Relaxed structures: Fm-3m HfN(100) on P63/mmc NiSb(10-10)

8 cells of HfN(100) on 4 of NiSb(10-10), with [01-1] along [1-21-3]; the film is strained by +0.8% and −2.8% in the plane and +0.5% along its normal. The learned potential PET-MAD placed the film on the substrate, for up to three pairs of terminations. DFT then relaxed up to 6 Å on each side of the interface, with the rest of the substrate held and the rest of the film rigid, and the same atoms of each slab alone.

The interface (48 Hf, 48 N, 32 Ni and 32 Sb atoms), relaxed in r2SCAN+rVV10:
160
Lattice="3.9148 5.1015 0 -11.7445 5.1015 0 0 0 40.32" pbc="T T F"
Sb 0.001 1.274 6.95
Sb -7.829 6.376 6.95
Sb -3.914 6.376 6.95
Sb 0.001 6.376 6.95
Ni -1.957 2.518 8.11
Ni -9.788 5.131 8.111
Ni -5.874 5.131 8.111
Ni -1.959 5.131 8.111
Ni 1.956 5.131 8.111
Ni -9.787 7.62 8.11
Ni -5.872 7.62 8.11
Ni -1.957 7.62 8.11
Sb -7.83 3.825 9.034
Sb -3.916 3.825 9.034
Sb -0.001 3.825 9.034
Sb -7.83 8.927 9.034
Sb -1.958 1.275 10.31
Sb -9.787 6.377 10.31
Sb -5.872 6.377 10.31
Sb -1.958 6.377 10.31
Ni -3.914 2.559 11.384
Ni 0.001 2.559 11.384
Ni -7.83 5.094 11.383
Ni -3.915 5.094 11.383
Ni -0.001 5.094 11.383
Ni -7.829 7.66 11.384
Ni -3.914 7.66 11.384
Ni -7.83 10.195 11.383
Sb -5.872 3.826 12.504
Sb -1.957 3.826 12.504
Sb 1.957 3.826 12.504
Sb -5.872 8.928 12.504
Sb 0 1.275 13.634
Sb -7.83 6.377 13.634
Sb -3.915 6.377 13.634
Sb 0 6.377 13.634
Ni -5.864 2.549 14.764
Ni -1.953 2.552 14.758
Ni 1.958 2.553 14.76
Ni -9.787 5.098 14.76
Ni -5.876 5.099 14.758
Ni -1.965 5.102 14.763
Ni 1.95 5.102 14.769
Ni -5.865 7.651 14.769
Sb -3.914 3.825 15.849
Sb -7.822 3.808 15.857
Sb -0.007 3.842 15.856
Sb -7.83 8.928 15.853
Sb -1.987 1.278 17.077
Sb -9.787 6.376 17.073
Sb -5.839 6.371 17.078
Sb -1.953 6.376 17.073
Ni -0.009 2.543 18.039
Ni -7.82 5.107 18.041
Ni -3.933 2.569 18.072
Ni -3.89 5.082 18.069
Ni -0.014 5.093 18.125
Ni 3.89 5.111 18.082
Ni -7.802 7.64 18.075
Ni -3.894 7.655 18.127
Sb 1.975 3.794 19.094
Sb -5.884 8.953 19.09
Sb -1.932 3.8 19.171
Sb -5.895 3.852 19.165
Hf -0.75 5.366 21.833
Hf -3.194 7.319 21.833
Hf -0.255 0.913 21.852
Hf -2.702 2.827 21.869
Hf 1.704 3.464 21.924
Hf -5.155 4.758 21.874
N 1.454 5.726 21.95
Hf -7.603 6.668 21.852
N -5.397 6.961 21.949
Hf -5.646 9.219 21.927
N -4.89 2.48 21.969
N -0.476 3.135 22.004
N -7.381 4.446 22.005
N -2.97 5.103 21.974
N -9.801 6.343 21.952
N -7.843 8.892 22.008
N -0.258 0.92 24.05
N -2.707 2.838 24.086
N 1.699 3.475 24.131
N -5.151 4.744 24.09
N -0.746 5.382 24.051
N -7.6 6.662 24.051
N -3.197 7.302 24.05
N -5.642 9.21 24.133
Hf -4.908 2.507 24.2
Hf -0.504 3.15 24.213
Hf -7.354 4.432 24.214
Hf -2.95 5.075 24.201
Hf 1.452 5.71 24.207
Hf -9.801 6.342 24.221
Hf -5.395 6.975 24.209
Hf -7.844 8.893 24.222
Hf -0.26 0.922 26.411
Hf -2.705 2.836 26.407
Hf 1.699 3.473 26.418
Hf -5.153 4.747 26.408
Hf -0.751 5.386 26.405
Hf -7.598 6.661 26.412
Hf -3.192 7.299 26.405
Hf -5.642 9.211 26.418
N -4.907 2.521 26.489
N -0.504 3.157 26.492
N -7.354 4.426 26.492
N -2.951 5.062 26.489
N 1.452 5.702 26.493
N -9.801 6.342 26.498
N -5.395 6.982 26.493
N -7.844 8.893 26.494
N -0.258 0.923 28.71
Hf -4.907 2.517 28.71
N -2.705 2.836 28.71
Hf -0.503 3.154 28.71
N 1.699 3.473 28.71
Hf -7.354 4.43 28.71
N -5.152 4.749 28.71
Hf -2.95 5.068 28.71
N -0.747 5.386 28.71
Hf 1.454 5.705 28.71
Hf -9.801 6.343 28.71
N -7.598 6.662 28.71
Hf -5.396 6.981 28.71
N -3.194 7.3 28.71
Hf -7.843 8.894 28.71
N -5.641 9.213 28.71
Hf -0.258 0.922 30.967
N -4.906 2.516 30.984
Hf -2.705 2.835 30.967
N -0.502 3.154 30.984
Hf 1.699 3.472 30.967
N -7.353 4.429 30.984
Hf -5.152 4.748 30.967
N -2.949 5.067 30.984
Hf -0.748 5.385 30.967
N 1.456 5.704 30.984
N -9.8 6.342 30.984
Hf -7.599 6.661 30.967
N -5.395 6.98 30.984
Hf -3.195 7.298 30.967
N -7.842 8.893 30.984
Hf -5.641 9.211 30.967
Hf -4.905 2.517 33.133
Hf -0.5 3.154 33.133
Hf -7.352 4.43 33.133
Hf -2.947 5.067 33.133
Hf 1.457 5.705 33.133
Hf -9.798 6.343 33.133
Hf -5.394 6.98 33.133
Hf -7.841 8.893 33.133
N -0.256 0.922 33.343
N -2.703 2.835 33.343
N 1.701 3.473 33.343
N -5.15 4.748 33.343
N -0.746 5.386 33.343
N -7.597 6.661 33.343
N -3.192 7.299 33.343
N -5.639 9.212 33.343

The strained slab of Fm-3m HfN(100) alone (48 Hf and 48 N atoms), relaxed in r2SCAN+rVV10:
96
Lattice="3.9148 5.1015 0 -11.7445 5.1015 0 0 0 25.6" pbc="T T F"
N -4.906 2.518 7.057
N -0.501 3.155 7.057
N -7.352 4.431 7.057
N -2.948 5.069 7.057
N 1.456 5.706 7.057
N -9.799 6.344 7.057
N -5.395 6.982 7.057
N -7.842 8.895 7.057
Hf -0.257 0.924 7.248
Hf -2.704 2.837 7.248
Hf 1.701 3.474 7.248
Hf -5.15 4.75 7.248
Hf -0.746 5.387 7.248
Hf -7.597 6.663 7.248
Hf -3.193 7.301 7.248
Hf -5.64 9.213 7.248
N -0.257 0.924 9.359
Hf -4.906 2.518 9.436
N -2.704 2.837 9.359
Hf -0.502 3.156 9.436
N 1.701 3.474 9.359
Hf -7.352 4.431 9.436
N -5.15 4.75 9.359
Hf -2.948 5.069 9.436
N -0.746 5.388 9.359
Hf 1.456 5.706 9.436
Hf -9.799 6.344 9.436
N -7.597 6.663 9.359
Hf -5.395 6.982 9.436
N -3.193 7.301 9.359
Hf -7.842 8.895 9.436
N -5.64 9.214 9.359
Hf -0.257 0.924 11.609
Hf -2.703 2.837 11.609
Hf 1.701 3.475 11.609
Hf -5.15 4.75 11.609
Hf -0.746 5.388 11.609
Hf -7.597 6.663 11.609
Hf -3.193 7.301 11.609
Hf -5.64 9.214 11.609
N -4.906 2.518 11.717
N -0.501 3.156 11.717
N -7.352 4.431 11.717
N -2.948 5.069 11.717
N 1.456 5.707 11.717
N -9.799 6.344 11.717
N -5.395 6.982 11.717
N -7.842 8.895 11.717
N -0.257 0.924 13.927
Hf -4.905 2.518 13.927
N -2.703 2.837 13.927
Hf -0.501 3.156 13.927
N 1.701 3.475 13.927
Hf -7.352 4.431 13.927
N -5.15 4.75 13.927
Hf -2.948 5.069 13.927
N -0.746 5.388 13.927
Hf 1.456 5.707 13.927
Hf -9.799 6.344 13.927
N -7.597 6.663 13.927
Hf -5.395 6.982 13.927
N -3.193 7.301 13.927
Hf -7.842 8.895 13.927
N -5.639 9.214 13.927
Hf -0.257 0.923 16.184
N -4.904 2.517 16.201
Hf -2.704 2.836 16.184
N -0.5 3.155 16.201
Hf 1.701 3.474 16.184
N -7.351 4.43 16.201
Hf -5.15 4.749 16.184
N -2.947 5.068 16.201
Hf -0.746 5.387 16.184
N 1.457 5.706 16.201
N -9.798 6.343 16.201
Hf -7.597 6.662 16.184
N -5.394 6.981 16.201
Hf -3.193 7.3 16.184
N -7.84 8.894 16.201
Hf -5.64 9.213 16.184
Hf -4.903 2.518 18.35
Hf -0.499 3.156 18.35
Hf -7.35 4.431 18.35
Hf -2.946 5.069 18.35
Hf 1.459 5.706 18.35
Hf -9.797 6.344 18.35
Hf -5.392 6.982 18.35
Hf -7.839 8.895 18.35
N -0.255 0.924 18.56
N -2.701 2.837 18.56
N 1.703 3.474 18.56
N -5.148 4.75 18.56
N -0.744 5.387 18.56
N -7.595 6.663 18.56
N -3.191 7.301 18.56
N -5.638 9.214 18.56
